Relaxed structures: AlAs0.75Sb0.25/In0.3125Al0.6875As on In0.4375Al0.5625P(110)

Each layer is strained to the substrate's lattice, and an alloy is one quasirandom cell.

Bulk AlAs0.75Sb0.25, strained in its (110) plane (16 Al, 12 As and 4 Sb atoms), relaxed in r2SCAN+rVV10:
32
Lattice="7.9875 0 0 0 11.296 0 0 0 8.3262" pbc="T T T"
Al 0.016 0.019 1.063
As 1.982 4.185 1.09
As 6.006 4.198 1.107
Al 3.986 5.586 1.146
As 1.976 9.891 1.096
As 6.012 9.892 1.095
Al 0.007 5.607 1.162
Al 3.981 11.233 1.154
Al 5.995 2.707 3.033
As 0.019 1.361 3.107
As 3.971 1.374 3.104
Al 1.986 2.789 3.115
As 0.015 7.08 3.099
As 3.978 7.079 3.099
Al 1.982 8.492 3.105
Al 6.005 8.469 3.121
Al 0.099 5.694 5.081
Al 3.886 5.672 5.095
As 1.977 9.898 5.145
As 6.011 9.895 5.145
Al 3.996 11.259 5.085
Al 0 0.042 5.181
As 1.978 4.176 5.152
Sb 6.001 4.186 5.167
As 0.027 1.358 7.303
Sb 3.98 1.362 7.298
Al 1.904 2.915 7.289
Sb 0.014 7.058 7.304
Sb 3.978 7.057 7.302
Al 1.997 8.694 7.294
Al 5.989 8.669 7.282
Al 6.097 2.84 7.401

Bulk In0.3125Al0.6875As, strained in its (110) plane (11 Al, 16 As and 5 In atoms), relaxed in r2SCAN+rVV10:
32
Lattice="7.9875 0 0 0 11.296 0 0 0 8.3351" pbc="T T T"
As 1.998 9.774 0.939
In 4.03 0.037 1.047
As 5.974 4.218 1.033
Al 4.023 5.667 1.041
Al 7.953 5.661 1.041
As 5.986 9.661 1.049
In 7.95 0.024 1.051
As 2.006 4.33 1.144
As 0.001 1.57 3.127
Al 2.019 2.913 3.141
Al 5.97 2.912 3.142
As 4.102 6.93 3.126
As 7.882 6.952 3.133
In 2.01 8.428 3.146
Al 5.978 8.421 3.14
As 3.995 1.476 3.231
As 1.998 4.356 5.104
Al 4.028 0.007 5.208
In 7.953 0.02 5.204
As 5.99 4.242 5.22
Al 4.026 5.668 5.209
Al 7.955 5.67 5.208
As 5.895 9.748 5.199
As 2.089 9.862 5.315
As 4.103 1.415 7.189
As 7.888 1.51 7.296
In 2.025 2.939 7.278
Al 5.969 2.922 7.279
As 3.993 6.988 7.291
As 7.986 7.008 7.281
Al 2.009 8.408 7.275
Al 5.977 8.407 7.276

A superlattice of the two layers (54 Al, 56 As, 10 In and 8 Sb atoms), relaxed in r2SCAN:
128
Lattice="7.9875 0 0 0 11.296 0 0 0 33.3225" pbc="T T T"
As 5.979 4.267 1.01
Al 7.974 5.693 1.009
As 5.987 9.822 1.035
As 1.999 9.857 1.004
Al 4.002 11.247 0.995
Al 4.003 5.706 1.064
Al 7.979 11.238 1.08
As 2.002 4.337 1.172
Al 5.994 2.738 2.928
As 3.971 1.382 2.971
As 0.012 7.119 3.004
As 0.019 1.374 3.062
Al 1.99 2.819 3.088
As 3.981 7.127 3.065
Al 1.988 8.536 3.066
Al 6 8.5 3.111
Al 3.995 0.005 4.993
Al 0.097 5.716 4.983
Al 3.885 5.682 5.028
Al 7.985 0.089 5.148
As 1.972 4.194 5.123
Sb 6.002 4.198 5.083
As 1.975 9.943 5.097
As 6.012 9.943 5.111
Sb 3.98 1.397 7.218
Sb 0.012 7.076 7.221
Sb 3.979 7.075 7.236
Al 1.998 8.714 7.23
Al 5.987 8.691 7.231
As 0.023 1.401 7.258
Al 1.904 2.949 7.257
Al 6.093 2.879 7.34
Al 0.012 0.044 9.319
As 1.982 4.219 9.375
As 6.004 4.228 9.379
Al 0.005 5.64 9.426
Al 3.987 5.619 9.417
As 1.975 9.92 9.351
As 6.01 9.919 9.366
Al 3.981 11.262 9.401
Al 5.993 2.732 11.309
As 0.017 1.383 11.355
As 3.972 1.385 11.366
Al 1.989 2.808 11.386
As 0.015 7.118 11.366
As 3.977 7.122 11.363
Al 1.982 8.529 11.364
Al 6.005 8.504 11.396
Al 3.996 11.264 13.35
Al 7.985 0.056 13.412
As 1.981 4.224 13.397
Sb 5.997 4.24 13.427
Al 0.101 5.733 13.353
Al 3.884 5.713 13.352
As 1.973 9.907 13.419
As 6.013 9.9 13.444
As 0.021 1.473 15.436
Sb 3.984 1.45 15.505
Al 1.908 2.987 15.54
Sb 0.018 7.022 15.633
Sb 3.974 7.033 15.604
Al 5.992 8.629 15.566
Al 1.995 8.671 15.554
Al 6.094 2.908 15.673
In 7.971 0.121 17.671
As 1.983 4.171 17.72
As 6.016 9.737 17.749
As 1.978 9.825 17.673
As 6 4.147 17.788
Al 4.001 5.542 17.778
In 4.016 0.045 17.857
Al 7.976 5.573 17.851
As 7.986 1.549 19.834
Al 2.013 2.879 19.821
As 4.101 6.884 19.813
In 2.006 8.388 19.824
Al 5.981 8.393 19.792
Al 5.975 2.882 19.902
As 7.881 6.918 19.881
As 3.994 1.474 20.021
As 1.999 4.339 21.783
Al 4.026 5.654 21.922
As 5.887 9.694 21.882
Al 4.027 11.26 21.95
In 7.95 11.26 21.892
As 5.99 4.229 21.958
Al 7.958 5.647 21.952
As 2.093 9.812 22.011
As 4.108 1.377 23.923
As 7.889 1.464 23.99
In 2.027 2.901 23.958
Al 5.974 2.885 23.998
As 0.002 6.986 24.012
As 3.991 6.961 24.008
Al 2.01 8.383 23.99
Al 5.976 8.377 23.978
As 1.998 9.744 25.993
In 4.028 0.008 26.12
In 7.951 0.001 26.108
As 5.978 4.187 26.079
Al 4.022 5.631 26.086
Al 7.957 5.626 26.088
As 5.987 9.633 26.086
As 2.007 4.29 26.173
As 0.002 1.548 28.195
Al 2.017 2.896 28.188
Al 5.974 2.891 28.186
As 4.103 6.887 28.177
As 7.882 6.909 28.177
In 2.009 8.391 28.199
Al 5.98 8.383 28.172
As 3.995 1.466 28.288
As 1.997 4.306 30.18
As 5.895 9.741 30.209
In 7.949 0.017 30.295
As 5.993 4.19 30.278
Al 4.028 5.631 30.266
Al 7.955 5.636 30.253
As 2.089 9.857 30.347
Al 4.03 11.292 30.258
As 4.107 1.316 32.305
In 2.027 2.858 32.344
Al 5.974 2.856 32.331
As 3.994 7.012 32.308
As 7.986 7.044 32.271
Al 2.011 8.438 32.326
Al 5.976 8.443 32.303
As 7.888 1.409 32.478
